Relaxed structures: P-4m2 AlGaAs2(100) [zincblende (110)] on Pnma Bi2S3(100)

2 cells of AlGaAs2(100) on 1 of Bi2S3(100), with [010] along [010]; the film is strained by −0.2% and −2.1% in the plane and +1.0% along its normal. The learned potential PET-MAD placed the film on the substrate, for up to three pairs of terminations. DFT then relaxed up to 6 Å on each side of the interface, with the rest of the substrate held and the rest of the film rigid, and the same atoms of each slab alone.

The interface (12 Al, 24 As, 16 Bi, 12 Ga and 24 S atoms), relaxed in r2SCAN+rVV10:
88
Lattice="3.9862 0 0 0 11.1017 0 0 0 60.48" pbc="T T F"
S 0.989 2.112 6.837
Bi 2.981 0.486 7.596
S 2.98 5.05 7.795
S 0.99 9.658 8.816
Bi 0.987 3.841 9.009
Bi 2.984 7.551 9.584
S 2.982 1.465 9.94
S 0.989 6.193 10.765
Bi 0.99 10.809 11.17
S 2.984 9.006 11.815
S 0.997 3.408 12.629
Bi 2.99 5.189 13.242
S 2.99 0.631 13.679
S 0.997 6.979 14.51
Bi 0.997 1.936 14.902
Bi 2.99 9.166 15.233
S 2.99 4.123 15.624
S 0.997 10.471 16.456
Bi 0.997 5.913 16.893
S 2.99 7.694 17.506
S 0.997 2.143 18.319
Bi 2.99 0.362 18.932
S 2.99 4.92 19.369
S 0.997 9.674 20.2
Bi 0.997 3.615 20.591
Bi 2.99 7.487 20.923
S 2.99 1.428 21.314
S 0.997 6.182 22.146
Bi 0.997 10.739 22.582
S 2.99 8.958 23.195
S 1.082 3.523 24.049
Bi 3.104 5.38 24.738
S 3.067 0.684 25.002
S 1.078 7.038 25.919
Bi 1.071 2.055 26.219
Bi 3.069 9.445 26.55
S 3.076 4.129 27.108
S 1.075 10.583 27.819
Bi 1.081 5.918 28.385
S 3.076 7.653 29.065
As 1.097 4.32 31.028
As 1.095 10.127 31.033
Al 3.088 8.754 31.181
Al 3.09 3.121 31.64
Ga 1.098 5.723 33.148
As 3.091 7.128 33.078
Ga 1.098 0.022 33.196
As 3.091 1.453 33.328
As 1.099 4.333 35.194
Al 3.092 8.411 35.199
Al 3.092 2.93 35.264
As 1.099 9.812 35.255
Ga 1.099 0.114 37.251
As 3.093 1.523 37.251
Ga 1.099 5.665 37.251
As 3.093 7.074 37.251
Al 3.093 2.89 39.27
As 1.101 4.276 39.269
Al 3.093 8.441 39.27
As 1.101 9.827 39.269
Ga 1.099 0.114 41.287
As 3.093 1.523 41.287
Ga 1.099 5.665 41.287
As 3.093 7.074 41.287
Al 3.093 2.89 43.306
As 1.101 4.276 43.305
Al 3.093 8.441 43.306
As 1.101 9.827 43.305
Ga 1.099 0.114 45.323
As 3.093 1.523 45.323
Ga 1.099 5.665 45.323
As 3.093 7.074 45.323
Al 3.093 2.89 47.342
As 1.101 4.276 47.341
Al 3.093 8.441 47.342
As 1.101 9.827 47.341
Ga 1.103 0.134 49.331
Ga 1.103 5.685 49.331
As 3.097 1.55 49.383
As 3.097 7.101 49.383
As 1.104 4.275 51.343
As 1.104 9.825 51.343
Al 3.098 2.878 51.478
Al 3.098 8.429 51.478
Ga 1.098 0.536 52.933
Ga 1.098 6.087 52.933
As 3.093 1.694 53.639
As 3.093 7.245 53.639

The strained slab of P-4m2 AlGaAs2(100) [zincblende (110)] alone (12 Al, 24 As and 12 Ga atoms), relaxed in r2SCAN+rVV10:
48
Lattice="3.9862 0 0 0 11.1017 0 0 0 35.84" pbc="T T F"
As 1.104 4.489 6.563
As 1.104 10.04 6.563
Al 3.097 3.313 7.237
Al 3.097 8.864 7.237
Ga 1.105 0.096 8.746
Ga 1.106 5.647 8.746
As 3.099 1.515 8.848
As 3.099 7.066 8.848
As 1.106 4.31 10.832
As 1.106 9.861 10.832
Al 3.099 2.902 10.873
Al 3.099 8.453 10.874
Ga 1.105 0.113 12.876
As 3.098 1.521 12.877
Ga 1.105 5.663 12.876
As 3.098 7.072 12.877
Al 3.099 2.889 14.895
As 1.107 4.275 14.894
Al 3.099 8.44 14.895
As 1.107 9.825 14.894
Ga 1.105 0.113 16.912
As 3.098 1.521 16.913
Ga 1.105 5.663 16.912
As 3.098 7.072 16.913
Al 3.099 2.889 18.931
As 1.107 4.275 18.93
Al 3.099 8.44 18.931
As 1.107 9.825 18.93
Ga 1.105 0.113 20.948
As 3.098 1.521 20.949
Ga 1.105 5.663 20.948
As 3.098 7.072 20.949
Al 3.099 2.889 22.967
As 1.107 4.275 22.966
Al 3.099 8.44 22.967
As 1.107 9.825 22.966
Ga 1.109 0.132 24.957
As 3.102 1.548 25.008
Ga 1.109 5.683 24.957
As 3.102 7.099 25.008
As 1.11 4.273 26.968
As 1.11 9.824 26.968
Al 3.104 2.876 27.104
Al 3.104 8.427 27.104
Ga 1.104 0.535 28.558
Ga 1.104 6.085 28.558
As 3.098 1.692 29.264
As 3.098 7.243 29.264

The interface (12 Al, 24 As, 16 Bi, 12 Ga and 24 S atoms), relaxed in r2SCAN+rVV10:
88
Lattice="3.9862 0 0 0 11.1017 0 0 0 60.48" pbc="T T F"
S 0.989 2.112 6.737
Bi 2.981 0.486 7.496
S 2.98 5.05 7.695
S 0.99 9.658 8.716
Bi 0.987 3.841 8.909
Bi 2.984 7.551 9.484
S 2.982 1.465 9.84
S 0.989 6.193 10.665
Bi 0.99 10.809 11.07
S 2.984 9.006 11.715
S 0.997 3.408 12.529
Bi 2.99 5.189 13.142
S 2.99 0.631 13.579
S 0.997 6.979 14.411
Bi 0.997 1.936 14.802
Bi 2.99 9.166 15.133
S 2.99 4.123 15.524
S 0.997 10.471 16.356
Bi 0.997 5.913 16.793
S 2.99 7.694 17.406
S 0.997 2.143 18.219
Bi 2.99 0.362 18.832
S 2.99 4.92 19.269
S 0.997 9.674 20.1
Bi 0.997 3.615 20.491
Bi 2.99 7.487 20.823
S 2.99 1.428 21.214
S 0.997 6.182 22.046
Bi 0.997 10.739 22.482
S 2.99 8.958 23.095
S 1.003 3.532 23.944
Bi 3 5.404 24.655
S 2.996 0.676 24.895
S 1.003 7.05 25.871
Bi 1.003 2.112 26.126
Bi 2.995 9.524 26.419
S 2.997 4.071 26.963
S 1.002 10.559 27.765
Bi 1.003 5.912 28.328
S 2.996 7.495 29.233
As 1.001 10.402 31.09
As 1.002 4.907 31.173
Ga 2.995 6.311 31.412
Ga 2.994 0.454 31.781
Al 1.002 3.66 33.268
As 2.995 7.833 33.317
Al 1.002 9.236 33.256
As 2.995 2.273 33.353
As 1.002 5.026 35.314
Ga 2.995 6.439 35.326
As 1.002 10.568 35.328
Ga 2.995 0.869 35.371
As 2.996 2.272 37.353
Al 1.002 3.658 37.353
As 2.996 7.823 37.353
Al 1.002 9.209 37.353
Ga 2.994 0.884 39.37
As 1.001 5.026 39.371
Ga 2.994 6.434 39.37
As 1.001 10.577 39.371
As 2.996 2.272 41.389
Al 1.002 3.658 41.389
As 2.996 7.823 41.389
Al 1.002 9.209 41.389
Ga 2.994 0.884 43.407
As 1.001 5.026 43.407
Ga 2.994 6.434 43.407
As 1.001 10.577 43.407
As 2.996 2.272 45.425
Al 1.002 3.658 45.425
As 2.996 7.823 45.425
Al 1.002 9.209 45.425
Ga 2.994 0.884 47.443
As 1.001 5.026 47.443
Ga 2.994 6.434 47.443
As 1.001 10.577 47.443
Al 1.001 3.644 49.444
Al 1.001 9.194 49.444
As 2.994 2.244 49.478
As 2.994 7.795 49.478
As 1.005 5.032 51.46
As 1.005 10.583 51.46
Ga 2.999 0.897 51.565
Ga 2.999 6.448 51.565
Al 0.996 3.235 53.074
Al 0.996 8.786 53.074
As 2.99 2.06 53.743
As 2.99 7.611 53.743

The strained slab of P-4m2 AlGaAs2(100) [zincblende (110)] alone (12 Al, 24 As and 12 Ga atoms), relaxed in r2SCAN+rVV10:
48
Lattice="3.9862 0 0 0 11.1017 0 0 0 35.84" pbc="T T F"
As 0.997 4.849 6.57
As 0.997 10.4 6.57
Ga 2.99 0.461 7.273
Ga 2.99 6.012 7.273
Al 0.997 3.671 8.736
Al 0.997 9.221 8.736
As 2.99 2.266 8.866
As 2.99 7.817 8.866
As 0.999 5 10.826
As 0.999 10.551 10.826
Ga 2.992 0.861 10.881
Ga 2.992 6.411 10.881
As 2.994 2.264 12.871
Al 1 3.65 12.871
As 2.994 7.815 12.871
Al 1 9.201 12.871
Ga 2.991 0.876 14.889
As 0.999 5.018 14.889
Ga 2.991 6.426 14.889
As 0.999 10.569 14.889
As 2.994 2.264 16.907
Al 1 3.65 16.907
As 2.994 7.815 16.907
Al 1 9.201 16.907
Ga 2.991 0.876 18.925
As 0.999 5.018 18.925
Ga 2.991 6.426 18.925
As 0.999 10.569 18.925
As 2.994 2.264 20.943
Al 1 3.65 20.943
As 2.994 7.815 20.943
Al 1 9.201 20.943
Ga 2.991 0.876 22.961
As 0.999 5.018 22.961
Ga 2.991 6.426 22.961
As 0.999 10.569 22.961
As 2.992 2.236 24.996
Al 0.999 3.635 24.962
As 2.992 7.787 24.996
Al 0.999 9.186 24.962
As 1.003 5.024 26.978
As 1.003 10.575 26.978
Ga 2.997 0.889 27.083
Ga 2.997 6.44 27.083
Al 0.994 3.227 28.592
Al 0.994 8.778 28.592
As 2.988 2.052 29.261
As 2.988 7.603 29.261
